Relaxed structures from a DFT study of Al(CH3)2Cl adsorbed on Mo(111)

They can include metastable forms and reference structures, such as a clean host or a free molecule. Learned potentials proposed many of the starting structures, and made any amorphous part.

A slab (AlC2ClH6Mo84), relaxed in rev-vdW-DF2 with the first 42 atoms held:
94
Lattice="11.7814 0 0 -5.8907 10.203 0 0 0 27.5" pbc="T T F"
Mo 9.257 0.486 6
Mo 1.683 1.943 6
Mo 5.891 3.401 6
Mo -1.683 4.859 6
Mo 2.525 6.316 6
Mo 6.732 7.774 6
Mo -0.841 9.231 6
Mo 6.732 0.972 6.909
Mo -0.841 2.429 6.909
Mo 3.366 3.887 6.909
Mo 7.574 5.344 6.909
Mo 0 6.802 6.909
Mo 4.208 8.26 6.909
Mo -3.366 9.717 6.909
Mo 0 0 7.818
Mo 4.208 1.458 7.818
Mo 8.415 2.915 7.818
Mo 0.842 4.373 7.818
Mo 5.049 5.83 7.818
Mo -2.525 7.288 7.818
Mo 1.683 8.745 7.818
Mo 9.257 0.486 8.727
Mo 1.683 1.943 8.727
Mo 5.891 3.401 8.727
Mo -1.683 4.859 8.727
Mo 2.525 6.316 8.727
Mo 6.732 7.774 8.727
Mo -0.841 9.231 8.727
Mo 6.732 0.972 9.636
Mo -0.841 2.429 9.636
Mo 3.366 3.887 9.636
Mo 7.574 5.344 9.636
Mo 0 6.802 9.636
Mo 4.208 8.26 9.636
Mo -3.366 9.717 9.636
Mo 0 0 10.545
Mo 4.208 1.458 10.545
Mo 8.415 2.915 10.545
Mo 0.842 4.373 10.545
Mo 5.049 5.83 10.545
Mo -2.525 7.288 10.545
Mo 1.683 8.745 10.545
Mo 9.258 0.48 11.467
Mo 1.677 1.946 11.467
Mo 5.89 3.4 11.461
Mo -1.679 4.862 11.465
Mo 2.522 6.319 11.469
Mo 6.736 7.776 11.469
Mo -0.84 9.229 11.47
Mo 6.73 0.966 12.401
Mo -0.843 2.426 12.392
Mo 3.365 3.883 12.394
Mo 7.573 5.339 12.401
Mo -0.002 6.8 12.405
Mo 4.204 8.252 12.4
Mo -3.366 9.71 12.399
Mo 4.199 1.454 13.249
Mo 8.417 2.913 13.249
Mo 0.846 4.37 13.292
Mo 5.042 5.829 13.253
Mo -2.538 7.282 13.292
Mo 1.678 8.755 13.293
Mo 5.886 10.199 13.293
Mo 5.89 3.393 14.21
Mo 9.25 0.514 14.282
Mo 1.701 1.921 14.279
Mo -1.686 4.839 14.275
Mo 2.536 6.33 14.282
Mo 6.693 7.745 14.282
Mo -0.868 9.243 14.285
Mo 6.724 0.983 15.037
Mo -0.848 2.428 15.021
Mo 3.362 3.88 15.025
Mo 7.564 5.328 15.03
Mo -0.006 6.802 15.017
Mo 4.2 8.256 15.026
Mo -3.377 9.708 15.024
Mo 0.84 4.368 15.734
Mo -2.545 7.275 15.735
Mo 1.666 8.759 15.736
Mo 5.88 10.194 15.736
Mo 8.463 2.903 15.834
Mo 5.033 5.82 15.846
Mo 4.182 1.455 15.85
Al 5.74 3.41 16.892
H 4.822 0.805 18.015
C 4.621 1.902 18.032
C 5.142 5.171 18.031
H 4.128 5.635 18.01
Cl 7.723 3.125 18.196
H 3.552 2.077 18.262
H 5.9 5.941 18.271
H 5.196 2.251 18.905
H 5.108 4.502 18.907

A slab (AlC2ClH6Mo84), relaxed in rev-vdW-DF2 with the first 42 atoms held:
94
Lattice="11.7814 0 0 -5.8907 10.203 0 0 0 27.5" pbc="T T F"
Mo 9.257 0.486 6
Mo 1.683 1.943 6
Mo 5.891 3.401 6
Mo -1.683 4.859 6
Mo 2.525 6.316 6
Mo 6.732 7.774 6
Mo -0.841 9.231 6
Mo 6.732 0.972 6.909
Mo -0.841 2.429 6.909
Mo 3.366 3.887 6.909
Mo 7.574 5.344 6.909
Mo 0 6.802 6.909
Mo 4.208 8.26 6.909
Mo -3.366 9.717 6.909
Mo 0 0 7.818
Mo 4.208 1.458 7.818
Mo 8.415 2.915 7.818
Mo 0.842 4.373 7.818
Mo 5.049 5.83 7.818
Mo -2.525 7.288 7.818
Mo 1.683 8.745 7.818
Mo 9.257 0.486 8.727
Mo 1.683 1.943 8.727
Mo 5.891 3.401 8.727
Mo -1.683 4.859 8.727
Mo 2.525 6.316 8.727
Mo 6.732 7.774 8.727
Mo -0.841 9.231 8.727
Mo 6.732 0.972 9.636
Mo -0.841 2.429 9.636
Mo 3.366 3.887 9.636
Mo 7.574 5.344 9.636
Mo 0 6.802 9.636
Mo 4.208 8.26 9.636
Mo -3.366 9.717 9.636
Mo 0 0 10.545
Mo 4.208 1.458 10.545
Mo 8.415 2.915 10.545
Mo 0.842 4.373 10.545
Mo 5.049 5.83 10.545
Mo -2.525 7.288 10.545
Mo 1.683 8.745 10.545
Mo 9.26 0.49 11.471
Mo 1.685 1.936 11.469
Mo 5.89 3.401 11.476
Mo -1.691 4.853 11.46
Mo 2.533 6.315 11.458
Mo 6.727 7.775 11.47
Mo -0.844 9.237 11.464
Mo -0.001 6.795 12.311
Mo 6.734 0.96 12.405
Mo -0.838 2.427 12.405
Mo 3.358 3.88 12.404
Mo 7.573 5.346 12.404
Mo 4.2 8.261 12.402
Mo -3.369 9.705 12.403
Mo 0.835 4.377 13.241
Mo 11.777 0 13.304
Mo 4.201 1.456 13.3
Mo 8.406 2.913 13.3
Mo 5.048 5.829 13.3
Mo -2.518 7.282 13.262
Mo 1.673 8.733 13.26
Mo -1.694 4.848 14.236
Mo 2.527 6.313 14.233
Mo -0.853 9.228 14.237
Mo 9.234 0.465 14.287
Mo 1.663 1.967 14.287
Mo 5.881 3.396 14.301
Mo 6.748 7.766 14.284
Mo -0.002 6.783 14.922
Mo 6.73 0.925 15.035
Mo -0.835 2.46 15.033
Mo 3.313 3.901 15.035
Mo 7.599 5.37 15.041
Mo 4.169 8.258 15.034
Mo -3.358 9.687 15.031
Mo 4.19 1.458 15.734
Mo 8.398 2.904 15.736
Mo 5.048 5.829 15.737
Mo 5.881 10.2 15.737
Mo 0.818 4.414 15.848
Mo -2.504 7.278 15.859
Mo 1.648 8.708 15.854
Al -0.113 7.072 17.465
H -2.571 8.255 18.05
H 1.116 9.539 17.974
H -2.718 6.446 18.141
C -2.016 7.305 18.227
C 1.204 8.457 18.237
Cl 0.588 5.054 18.323
H 2.274 8.169 18.258
H -1.758 7.339 19.301
H 0.875 8.428 19.292
